Relaxed structures from a DFT study of these cases:
- an O vacancy near the interface of amorphous Al2O3 on amorphous InGa3Zn2O8
- an O vacancy with added 2 H near the interface of amorphous Al2O3 on amorphous InGa3Zn2O8

They can include metastable forms and reference structures, such as a clean host or a free molecule. Learned potentials proposed many of the starting structures, and made any amorphous part.

A periodic cell (Al52Ga30H2In10O157Zn20, charge +2), relaxed in r2SCAN:
271
Lattice="11 0 0 0 11 0 0 0 25.3497" pbc="T T T"
Ga 8.343 3.837 0.231
O 7.84 9.368 0.218
O 0.26 9.9 0.293
In 2.492 3.874 0.419
Zn 7.456 0.287 0.701
Zn 3.595 0.746 0.72
O 5.86 7.136 0.934
Ga 9.546 9.096 0.922
Ga 5.564 5.189 0.956
Ga 3.222 7.235 1.009
O 3.693 5.446 1.121
O 5.752 3.153 1.221
O 8.847 5.427 1.183
In 10.848 6.159 1.184
O 1.399 7.718 1.22
O 8.979 2.802 1.646
O 0.332 1.012 1.725
Zn 10.929 2.901 1.686
O 2.915 2.326 1.766
Zn 1.446 9.698 1.876
O 3.155 10.456 2.089
O 6.239 0.341 2.226
O 8.935 10.527 2.159
O 9.796 7.769 2.321
O 0.689 4.535 2.36
O 3.873 7.857 2.639
Ga 6.014 2.089 2.651
O 5.984 5.434 2.822
Zn 8.228 6.382 2.807
Ga 5.588 7.286 3.021
Ga 10.248 0.416 3.081
Zn 8.661 3.694 3.281
O 7.235 7.98 3.305
Ga 2.73 2.011 3.541
In 7.248 10.007 3.511
O 0.32 9.848 3.555
Ga 3.779 10.128 3.736
O 4.595 2.504 3.904
Zn 4.736 4.568 3.921
Ga 10.681 8.077 3.897
O 7.242 2.462 3.988
O 0.98 6.793 3.982
Ga 1.22 4.886 4.093
Zn 2.901 7.158 4.232
O 9.998 1.809 4.279
O 8.722 5.236 4.349
O 5.396 9.918 4.534
O 2.741 0.521 4.647
O 1.647 3.02 4.599
O 3.079 5.202 4.688
O 5.005 7.248 5.017
O 2.926 8.94 5.028
O 8.568 10.664 5.024
Zn 1.35 10.098 5.139
Ga 8.328 1.532 5.228
Ga 5.472 2.461 5.572
O 5.857 4.259 5.683
O 10.211 8.182 5.669
Zn 10.798 2.883 5.815
O 0.523 4.802 5.885
Ga 4.609 8.82 5.985
O 6.668 1.236 6.204
In 7.803 4.946 6.26
Zn 4.83 5.925 6.34
Zn 10.684 6.428 6.447
O 8.841 2.877 6.485
In 2.427 3.978 6.554
In 9.032 9.523 6.749
Zn 2.51 0.846 6.84
O 3.992 2.364 6.783
O 1.117 10.408 6.962
O 4.511 10.445 7.017
O 7.021 9.152 7.289
O 1.1 2.436 7.354
O 9.149 5.931 7.424
Ga 6.308 10.839 7.354
O 6.291 6.123 7.607
O 3.685 5.144 7.732
O 4.143 8.085 7.815
O 1.159 7.118 7.931
O 8.828 0.241 8.059
Ga 0.965 9.005 8.104
Ga 4.539 1.942 8.537
In 8.083 2.208 8.457
O 10.148 9.005 8.556
H 0.587 6.774 8.674
Ga 3.904 9.788 8.737
O 6.157 1.105 8.755
O 7.15 4.024 8.793
O 3.257 0.69 8.852
Ga 5.476 4.855 8.854
Zn 3.078 6.7 8.855
In 6.217 7.809 8.874
Ga 0.392 2.684 9.07
Zn 8.881 5.184 9.169
O 9.693 3.299 9.455
O 2.153 9.414 9.45
O 4.555 3.337 9.686
O 1.637 3.897 9.79
O 5.451 9.617 9.793
Ga 9.575 10.919 9.777
O 0.126 0.97 9.852
O 7.92 7.123 9.95
O 4.915 6.279 9.951
O 10.489 6.338 10.011
Ga 9.567 7.917 9.982
Zn 1.867 0.251 10.124
O 8.209 1.03 10.54
Zn 6.343 0.21 10.612
Ga 3.093 3.314 10.812
O 2.36 6.86 10.764
O 9.734 9.478 11.029
In 0.834 5.333 11.221
O 2.464 1.661 11.45
In 9.211 2.582 11.644
H 3.015 9.717 11.618
Ga 4.313 6.375 11.745
Zn 7.734 6.277 11.783
O 5.283 1.017 12.041
O 3.487 4.631 12.048
Ga 2.241 8.344 11.953
O 0.049 3.494 12.07
O 8.257 4.465 12.086
O 6.001 6.955 12.341
Zn 3.644 0.249 12.565
Ga 1.025 1.534 12.733
O 10.268 1.018 12.81
O 8.468 7.827 12.939
Ga 9.823 9.103 12.881
O 3.493 7.494 13.044
O 0.631 8.328 12.958
O 0.655 5.643 13.28
O 1.96 0.014 13.437
Ga 6.189 1.871 13.382
Ga 6.7 8.247 13.516
O 8.032 2.111 13.573
O 6.004 3.689 13.587
O 6.566 10.048 13.74
Zn 4.128 4.127 13.774
Al 7.856 4.081 13.787
Al 0.196 4.048 13.881
O 1.413 2.738 14.006
Al 0.73 7.066 14.265
O 9.717 10.012 14.463
Ga 9.446 0.934 14.579
O 9.545 4.001 14.567
O 7.513 5.605 14.742
Al 3.76 7.508 14.873
O 4.217 5.699 15.012
O 5.515 1.365 15.081
O 5.788 7.611 15.079
O 3.407 9.327 15.085
Al 2.028 10.468 15.112
O 2.103 6.813 15.282
O 10.352 7.284 15.302
Al 6.484 10.846 15.288
O 3.324 3.424 15.506
Al 5.901 5.78 15.599
Al 8.795 6.486 15.696
Al 1.526 2.496 15.796
O 0.856 4.288 15.785
Al 2.555 5.13 15.847
O 8.068 0.387 15.891
O 10.573 1.9 15.859
O 2.343 0.936 16.021
Al 9.985 8.985 15.975
O 0.724 9.646 16.024
O 8.3 8.204 16.081
Al 4.824 2.69 16.162
Al 9.844 3.554 16.366
O 5.873 4.111 16.439
O 5.781 9.806 16.5
Al 6.634 8.212 16.722
Al 4.112 9.379 16.73
O 9.043 5.18 16.905
O 8.161 2.868 16.953
O 4.082 7.654 16.979
O 6.729 6.364 17.16
Al 7.375 4.42 17.352
Al 8.044 1.207 17.469
O 2.642 5.295 17.594
O 4.394 1.943 17.657
O 1.635 2.572 17.744
O 2.973 10.2 17.669
Al 1.218 9.627 17.759
Al 2.768 1.027 17.911
Al 2.935 6.971 18.139
O 10.263 9.122 18.079
O 10.416 3.473 18.177
O 1.478 7.96 18.231
O 6.617 0.623 18.332
Al 1.295 4.328 18.369
O 6.924 8.54 18.45
O 9.446 0.811 18.476
Al 0.011 1.802 18.525
O 0.993 0.216 18.571
O 0.22 5.723 18.614
Al 9.552 5.056 18.948
Al 7.332 6.835 18.918
Al 10.838 7.437 18.95
O 7.59 4.782 19.075
O 9.082 6.865 19.064
Al 5.217 1.571 19.215
Al 9.533 10.241 19.341
Al 6.465 10.071 19.362
O 3.481 0.953 19.674
O 4.827 9.353 19.684
O 3.546 6.795 19.769
O 6.025 2.928 20.147
O 2.003 4.227 20.076
O 6.055 6.454 20.099
O 0.569 1.898 20.239
O 8.035 10.056 20.232
Al 1.088 0.15 20.473
Al 6.235 4.713 20.529
O 5.793 0.472 20.631
O 2.215 9.744 20.615
O 9.852 4.695 20.677
O 0.259 7.511 20.675
Al 4.99 7.832 20.66
Al 3.89 10.5 20.685
Al 3.027 5.502 20.831
O 10.534 10.328 20.759
Al 1.402 3.018 21.25
Al 6.634 1.829 21.493
O 4.46 4.644 21.454
Al 0.114 5.829 21.519
Al 1.809 8.143 21.534
O 6.307 8.559 21.7
O 1.863 6.242 21.922
O 3.671 8.127 21.925
Al 7.674 9.558 21.901
O 8.316 2.333 21.991
O 7.258 4.878 22.046
Al 8.945 4.199 22.151
O 1.094 0.402 22.284
O 2.775 2.428 22.262
O 0.496 3.969 22.389
O 4.007 10.903 22.514
Al 10.704 10.18 22.576
Al 4.202 3.386 22.68
O 9.178 9.058 22.71
O 9.874 6.021 22.777
O 7.175 0.072 22.889
O 5.692 2.449 22.867
O 0.886 8.828 23.038
Al 2.57 0.804 23.062
Al 8.508 1.332 23.473
Al 6.638 5.743 23.471
Al 9.307 7.469 23.52
Al 4.259 7.898 23.538
Al 5.454 10.758 23.568
O 5.078 6.394 23.671
O 10.028 0.477 23.882
O 9.319 3.766 23.957
O 7.656 7.086 24.035
Al 0.083 3.986 24.058
O 5.415 9.113 24.244
O 4.077 3.445 24.448
O 2.166 0.543 24.734
O 2.902 8.019 24.685
Al 5.753 2.584 24.774
O 6.676 4.516 24.825
Al 1.064 8.396 24.774
O 5.18 0.838 24.948
O 7.581 1.907 24.89
O 0.956 5.184 25.008
O 10.294 7.709 24.986
O 0.583 2.62 25.08
Al 6.661 8.146 25.084
Al 0.435 0.765 25.216

A periodic cell (Al52Ga30H2In10O157Zn20, charge +3, net moment 1 μB), relaxed in r2SCAN:
271
Lattice="11 0 0 0 11 0 0 0 25.3497" pbc="T T T"
Ga 8.364 3.883 0.223
O 7.877 9.388 0.241
O 0.287 9.913 0.302
In 2.508 3.903 0.442
Zn 7.574 0.341 0.721
Zn 3.594 0.691 0.69
O 5.595 7.177 0.681
Ga 9.594 9.096 0.943
Ga 5.539 5.215 0.963
Ga 3.442 7.333 1.005
O 8.957 5.45 1.135
O 5.796 3.192 1.219
O 3.683 5.464 1.182
In 10.985 6.19 1.234
O 1.525 7.729 1.21
O 8.974 2.807 1.62
O 2.991 2.298 1.692
Zn 10.92 2.886 1.688
O 0.383 1.008 1.767
O 3.299 10.124 1.752
Zn 1.456 9.701 1.912
O 6.279 0.342 2.184
O 9.003 10.557 2.162
O 0.789 4.475 2.326
O 9.877 7.792 2.34
Ga 6.035 2.082 2.624
Zn 8.313 6.398 2.737
O 6.027 5.504 2.79
O 3.967 7.831 2.769
Ga 10.323 0.391 3.148
O 7.268 7.999 3.061
Zn 8.659 3.669 3.268
Ga 5.646 7.276 3.325
Ga 2.813 1.996 3.467
Ga 3.881 9.886 3.459
In 7.306 10.008 3.463
O 0.391 9.838 3.627
O 4.644 2.532 3.872
Zn 4.777 4.562 3.873
O 0.961 6.726 3.903
O 7.268 2.426 3.973
Ga 10.723 8.077 3.964
Ga 1.28 4.824 4.07
O 2.875 0.341 4.179
O 10.023 1.821 4.312
O 8.743 5.239 4.285
Zn 2.819 7.13 4.252
O 5.442 9.788 4.422
O 1.75 2.953 4.59
O 3.13 5.214 4.673
O 2.979 8.876 5.043
O 8.611 10.648 4.999
Zn 1.623 10.284 5.145
Ga 8.337 1.511 5.232
O 5.234 7.221 5.162
Ga 5.509 2.45 5.553
O 5.908 4.262 5.616
O 10.13 8.03 5.687
Zn 10.71 2.957 5.838
O 0.567 4.74 5.841
Ga 4.641 8.825 5.954
O 6.69 1.195 6.198
In 7.833 4.977 6.173
Zn 4.846 5.851 6.386
O 8.784 2.889 6.497
In 2.479 3.852 6.499
Zn 10.772 6.346 6.577
O 4.06 2.393 6.741
In 9.142 9.547 6.726
O 0.747 10.245 6.823
O 4.601 10.395 7.017
O 0.952 2.51 7.447
O 7.149 9.129 7.381
Ga 6.379 10.788 7.364
O 9.198 5.756 7.468
Zn 1.582 0.713 7.67
O 3.673 5.071 7.731
O 6.342 5.996 7.665
O 4.21 8.005 7.773
O 1.158 6.994 7.894
O 8.884 0.281 8.04
Ga 0.91 8.786 7.985
Ga 4.471 1.839 8.437
In 8.028 2.186 8.465
O 10.123 8.976 8.585
Zn 2.971 6.675 8.734
Ga 3.913 9.716 8.659
O 6.116 1.047 8.755
In 6.199 7.747 8.85
O 3.151 0.649 8.866
Ga 5.392 4.77 8.885
O 7.045 3.91 9.031
Ga 0.32 2.76 9.206
Zn 8.593 5.138 9.156
H 0.221 6.552 9.214
O 2.14 9.37 9.215
O 9.612 3.285 9.547
O 4.484 3.22 9.646
O 0.242 0.887 9.725
O 1.621 3.914 9.842
O 5.399 9.554 9.816
Ga 9.598 10.913 9.758
O 4.876 6.239 9.938
O 10.639 6.428 10.034
O 7.947 7.012 9.967
Ga 9.513 7.938 9.988
Zn 1.925 0.04 10.333
O 8.21 0.984 10.545
Zn 6.303 0.173 10.595
Ga 3.095 3.267 10.808
O 2.364 6.885 10.794
O 9.72 9.474 11.046
In 0.948 5.305 11.317
O 2.441 1.651 11.488
H 2.581 9.797 11.506
In 9.151 2.584 11.661
Ga 4.242 6.431 11.696
Zn 7.661 6.266 11.837
O 5.28 1.036 12.05
O 3.411 4.641 12.035
Ga 2.131 8.339 11.988
O 0.026 3.481 12.094
O 8.256 4.486 12.127
O 5.936 6.984 12.335
Zn 3.663 0.417 12.729
Ga 0.993 1.553 12.747
O 10.251 1.005 12.808
O 8.411 7.845 12.945
Ga 9.767 9.115 12.901
O 3.464 7.583 13.035
O 0.554 8.313 13.012
O 0.619 5.642 13.33
Ga 6.193 1.887 13.386
O 1.977 0.032 13.466
Ga 6.645 8.275 13.509
O 8.026 2.122 13.589
O 5.994 3.704 13.597
Zn 4.125 4.165 13.75
O 6.531 10.075 13.748
Al 7.843 4.099 13.817
Al 0.162 4.04 13.914
O 1.384 2.737 14.034
Al 0.684 7.067 14.319
O 9.696 10.023 14.485
Ga 9.431 0.94 14.594
O 9.52 4.001 14.6
O 7.495 5.626 14.759
Al 3.739 7.534 14.865
O 4.198 5.723 14.995
O 5.486 1.381 15.076
O 5.763 7.633 15.085
O 3.389 9.344 15.108
Al 2.011 10.477 15.14
O 2.089 6.829 15.293
Al 6.461 10.865 15.299
O 10.323 7.288 15.365
O 3.31 3.443 15.497
Al 5.879 5.803 15.603
Al 8.754 6.51 15.74
Al 1.511 2.504 15.817
O 0.84 4.296 15.811
Al 2.544 5.139 15.843
O 8.045 0.407 15.897
O 10.555 1.905 15.881
O 2.335 0.946 16.041
Al 9.962 9.002 15.999
O 0.707 9.658 16.044
O 8.274 8.235 16.101
Al 4.806 2.712 16.16
Al 9.821 3.561 16.388
O 5.852 4.135 16.445
O 5.762 9.827 16.515
Al 6.61 8.234 16.731
Al 4.098 9.392 16.743
O 9.026 5.191 16.93
O 8.14 2.881 16.97
O 4.08 7.666 16.991
O 6.724 6.385 17.162
Al 7.354 4.432 17.363
Al 8.032 1.219 17.477
O 2.628 5.305 17.592
O 4.387 1.961 17.658
O 2.965 10.209 17.693
O 1.623 2.58 17.754
Al 1.21 9.64 17.777
Al 2.764 1.043 17.922
Al 2.92 6.979 18.128
O 10.251 9.129 18.094
O 10.405 3.487 18.189
O 1.466 7.97 18.244
O 6.607 0.632 18.334
Al 1.276 4.335 18.358
O 9.432 0.821 18.487
Al 10.997 1.812 18.533
O 6.911 8.554 18.462
O 0.976 0.228 18.582
O 0.208 5.737 18.628
Al 7.322 6.849 18.924
Al 10.821 7.45 18.937
Al 9.535 5.063 18.96
O 7.58 4.802 19.084
O 9.075 6.881 19.082
Al 5.213 1.589 19.215
Al 6.462 10.092 19.362
Al 9.529 10.254 19.351
O 3.476 0.971 19.676
O 4.828 9.358 19.699
O 3.55 6.799 19.752
O 6.041 2.929 20.141
O 1.981 4.237 20.065
O 6.049 6.463 20.105
O 0.551 1.913 20.247
O 8.028 10.062 20.242
Al 1.073 0.165 20.477
Al 6.228 4.715 20.533
O 5.784 0.474 20.624
Al 4.953 7.809 20.632
O 2.208 9.761 20.604
O 9.848 4.699 20.686
O 0.251 7.51 20.683
Al 3.885 10.522 20.69
Al 3.028 5.493 20.793
O 10.53 10.315 20.772
Al 1.4 3.028 21.254
O 4.448 4.626 21.407
Al 6.645 1.823 21.491
Al 0.1 5.798 21.555
Al 1.816 8.195 21.553
O 6.323 8.588 21.647
O 1.86 6.289 21.861
O 3.672 8.172 21.9
Al 7.705 9.601 21.925
O 8.329 2.347 21.963
O 7.263 4.886 22.038
Al 8.925 4.181 22.14
O 1.093 0.422 22.272
O 2.775 2.453 22.265
O 0.528 4.018 22.392
O 4.002 10.93 22.502
Al 10.713 10.202 22.607
Al 4.21 3.405 22.679
O 9.189 9.07 22.733
O 9.866 6.042 22.793
O 7.189 0.122 22.856
O 5.698 2.461 22.855
O 0.905 8.847 23.047
Al 2.566 0.829 23.056
O 5.102 6.425 23.406
Al 8.541 1.394 23.475
Al 6.677 5.776 23.459
Al 4.293 7.944 23.507
Al 5.463 10.841 23.547
Al 9.336 7.487 23.569
O 10.033 0.493 23.887
O 9.325 3.738 23.926
O 7.661 7.133 24.049
Al 0.091 3.986 24.069
O 5.487 9.161 24.133
O 4.108 3.52 24.439
O 2.156 0.559 24.71
O 2.964 8.033 24.65
Al 5.756 2.614 24.78
O 6.693 4.585 24.828
Al 1.135 8.411 24.8
O 5.171 0.886 24.925
O 7.584 1.936 24.877
O 0.979 5.186 24.991
O 10.351 7.72 25.007
O 0.564 2.617 25.089
Al 6.669 8.215 25.084
Al 0.453 0.769 25.245

A periodic cell (Al52Ga30H2In10O157Zn20, charge +3, net moment 1 μB), relaxed in r2SCAN:
271
Lattice="11 0 0 0 11 0 0 0 25.3497" pbc="T T T"
Ga 8.359 3.846 0.215
O 7.86 9.381 0.215
O 0.266 9.916 0.298
In 2.485 3.89 0.446
Zn 7.508 0.31 0.746
Zn 3.584 0.755 0.733
O 5.856 7.129 0.929
Ga 9.557 9.104 0.94
Ga 5.566 5.187 0.972
Ga 3.242 7.248 1.022
O 3.695 5.454 1.133
O 5.74 3.155 1.225
O 8.874 5.436 1.152
In 10.872 6.17 1.194
O 1.415 7.736 1.224
O 8.978 2.805 1.625
O 0.326 1.023 1.73
Zn 10.927 2.909 1.69
O 2.905 2.327 1.772
Zn 1.445 9.714 1.892
O 3.161 10.451 2.088
O 6.244 0.342 2.227
O 8.94 10.539 2.162
O 0.725 4.533 2.339
O 9.804 7.772 2.323
Ga 6.007 2.089 2.655
O 3.886 7.866 2.651
O 5.994 5.436 2.831
Zn 8.235 6.377 2.79
Ga 10.251 0.424 3.098
Ga 5.594 7.285 3.06
Zn 8.667 3.677 3.28
O 7.246 7.985 3.283
Ga 2.729 2.01 3.549
In 7.247 10.01 3.523
O 0.318 9.854 3.562
Ga 3.78 10.121 3.737
O 4.593 2.503 3.907
Zn 4.74 4.566 3.927
Ga 10.682 8.076 3.904
O 7.245 2.462 3.979
O 0.979 6.789 3.956
Ga 1.228 4.884 4.089
Zn 2.897 7.157 4.234
O 9.991 1.838 4.268
O 8.73 5.235 4.329
O 5.397 9.912 4.537
O 2.74 0.515 4.646
O 1.645 3.023 4.6
O 3.082 5.206 4.687
O 5.021 7.247 5.025
O 2.928 8.933 5.031
O 8.589 10.674 5.014
Zn 1.353 10.091 5.149
Ga 8.324 1.539 5.229
Ga 5.466 2.459 5.578
O 5.861 4.255 5.682
O 10.223 8.185 5.674
Zn 10.793 2.894 5.82
O 0.525 4.809 5.881
Ga 4.61 8.82 5.992
O 6.664 1.228 6.191
In 7.807 4.955 6.24
Zn 4.832 5.919 6.343
O 8.833 2.885 6.484
Zn 10.691 6.432 6.458
In 2.424 3.981 6.558
In 9.036 9.53 6.747
Zn 2.514 0.846 6.841
O 3.987 2.364 6.785
O 1.124 10.409 6.971
O 4.509 10.447 7.019
O 7.024 9.154 7.28
O 1.095 2.438 7.351
O 9.146 5.934 7.417
Ga 6.307 10.839 7.355
O 6.295 6.117 7.607
O 3.685 5.143 7.732
O 4.144 8.087 7.816
O 1.16 7.121 7.936
O 8.826 0.248 8.053
Ga 0.968 9.007 8.113
Ga 4.538 1.944 8.538
In 8.08 2.215 8.455
O 10.148 9.012 8.554
O 6.158 1.11 8.749
H 0.588 6.776 8.679
Ga 3.905 9.79 8.741
O 7.154 4.026 8.824
Zn 3.081 6.699 8.849
O 3.259 0.69 8.857
Ga 5.483 4.856 8.86
In 6.22 7.81 8.866
Ga 0.39 2.687 9.067
Zn 8.873 5.186 9.16
O 9.692 3.303 9.453
O 2.153 9.416 9.465
O 4.556 3.338 9.687
O 1.637 3.9 9.784
O 5.457 9.618 9.788
Ga 9.572 10.921 9.769
O 0.12 0.976 9.857
O 4.918 6.283 9.95
O 7.917 7.124 9.949
O 10.489 6.34 10.006
Ga 9.564 7.917 9.971
Zn 1.861 0.259 10.117
O 8.207 1.031 10.539
Zn 6.344 0.211 10.606
Ga 3.092 3.317 10.806
O 2.364 6.862 10.76
O 9.724 9.477 11.022
In 0.838 5.338 11.209
O 2.461 1.669 11.45
In 9.204 2.589 11.629
H 3.043 9.716 11.626
Ga 4.31 6.376 11.739
Zn 7.728 6.272 11.773
Ga 2.246 8.35 11.939
O 5.283 1.014 12.039
O 3.481 4.634 12.044
O 0.043 3.5 12.061
O 8.25 4.463 12.094
O 5.997 6.946 12.349
Zn 3.636 0.249 12.547
Ga 1.02 1.546 12.723
O 10.262 1.039 12.812
O 8.47 7.813 12.948
O 0.635 8.333 12.948
Ga 9.818 9.098 12.862
O 3.485 7.489 13.044
O 0.668 5.639 13.277
O 1.948 0.023 13.428
Ga 6.184 1.869 13.377
Ga 6.7 8.243 13.51
O 8.027 2.116 13.584
O 5.994 3.685 13.603
O 6.571 10.043 13.746
Zn 4.121 4.133 13.766
Al 7.848 4.074 13.79
Al 0.18 4.05 13.856
O 1.394 2.747 14.012
Al 0.741 7.069 14.247
O 9.711 10.018 14.439
Ga 9.44 0.946 14.57
O 9.546 4.018 14.572
O 7.51 5.59 14.762
Al 3.756 7.506 14.867
O 4.211 5.698 15.019
O 5.516 1.362 15.082
O 5.794 7.607 15.083
O 3.396 9.33 15.075
Al 2.014 10.467 15.095
O 2.097 6.813 15.289
O 10.361 7.284 15.286
Al 6.488 10.847 15.287
O 3.312 3.424 15.507
Al 5.896 5.778 15.602
Al 8.808 6.478 15.674
Al 1.513 2.488 15.793
O 0.839 4.283 15.825
Al 2.546 5.125 15.842
O 8.074 0.387 15.895
O 10.57 1.902 15.873
Al 9.976 8.986 15.925
O 2.331 0.926 16.019
O 0.709 9.646 16.023
Al 4.824 2.694 16.146
O 8.31 8.193 16.082
Al 9.867 3.573 16.363
O 5.87 4.111 16.451
O 5.786 9.808 16.507
Al 6.64 8.21 16.714
Al 4.111 9.389 16.71
O 9.068 5.204 16.925
O 8.181 2.884 16.958
O 4.08 7.663 16.959
O 6.728 6.362 17.173
Al 7.384 4.433 17.342
Al 8.052 1.219 17.464
O 4.391 1.936 17.639
O 2.613 5.304 17.594
O 1.628 2.555 17.746
O 2.969 10.188 17.672
Al 1.213 9.625 17.75
Al 2.768 1.021 17.896
Al 2.937 6.981 18.107
O 10.259 9.107 18.105
O 10.43 3.488 18.196
O 1.462 7.948 18.232
O 6.627 0.635 18.339
Al 1.283 4.309 18.355
O 6.944 8.54 18.447
O 9.447 0.814 18.486
Al 0.013 1.796 18.521
O 0.987 0.204 18.58
O 0.229 5.71 18.764
Al 7.332 6.834 18.918
Al 10.814 7.438 18.888
Al 9.533 5.024 18.992
O 7.598 4.775 19.078
O 9.09 6.855 19.125
Al 5.212 1.582 19.192
Al 6.472 10.07 19.344
Al 9.53 10.244 19.347
O 3.472 0.968 19.662
O 3.581 6.804 19.722
O 4.839 9.351 19.69
O 2.03 4.183 20.044
O 6.06 6.447 20.1
O 0.555 1.892 20.249
O 6.007 2.928 20.15
O 8.03 10.067 20.246
Al 1.098 0.147 20.47
Al 6.215 4.71 20.526
O 5.757 0.469 20.623
O 2.254 9.763 20.626
O 9.793 4.612 20.734
Al 3.038 5.488 20.722
O 0.252 7.547 20.695
Al 4.999 7.828 20.657
Al 3.938 10.542 20.68
O 10.563 10.264 20.755
Al 1.444 2.993 21.239
O 4.422 4.653 21.445
Al 6.584 1.81 21.498
Al 0.053 5.691 21.558
Al 1.873 8.252 21.588
O 1.77 6.332 21.691
O 6.305 8.534 21.71
O 3.675 8.078 21.942
Al 7.663 9.54 21.909
O 8.277 2.275 21.986
Al 8.828 4.066 22.143
O 7.219 4.855 22.053
O 1.094 0.405 22.279
O 2.796 2.404 22.257
O 0.619 4.039 22.383
O 4.009 10.881 22.523
Al 10.7 10.193 22.593
Al 4.192 3.402 22.696
O 9.183 9.058 22.705
O 9.915 6.068 22.808
O 7.146 0.047 22.892
O 5.679 2.461 22.872
O 0.904 8.847 23.047
Al 2.575 0.793 23.07
Al 8.472 1.277 23.481
Al 6.64 5.742 23.489
Al 9.308 7.484 23.551
Al 4.285 7.877 23.559
Al 5.441 10.743 23.602
O 5.064 6.355 23.659
O 10.017 0.468 23.872
O 9.326 3.757 23.905
Al 0.09 4.003 24.043
O 7.653 7.093 24.041
O 5.422 9.096 24.262
O 4.064 3.459 24.456
O 2.16 0.544 24.736
O 2.907 8.003 24.677
Al 5.74 2.585 24.787
O 6.689 4.511 24.831
Al 1.074 8.411 24.798
O 5.156 0.847 24.948
O 7.574 1.897 24.886
O 0.964 5.199 24.993
O 10.307 7.73 25
O 0.568 2.629 25.061
Al 6.68 8.153 25.115
Al 0.435 0.777 25.228
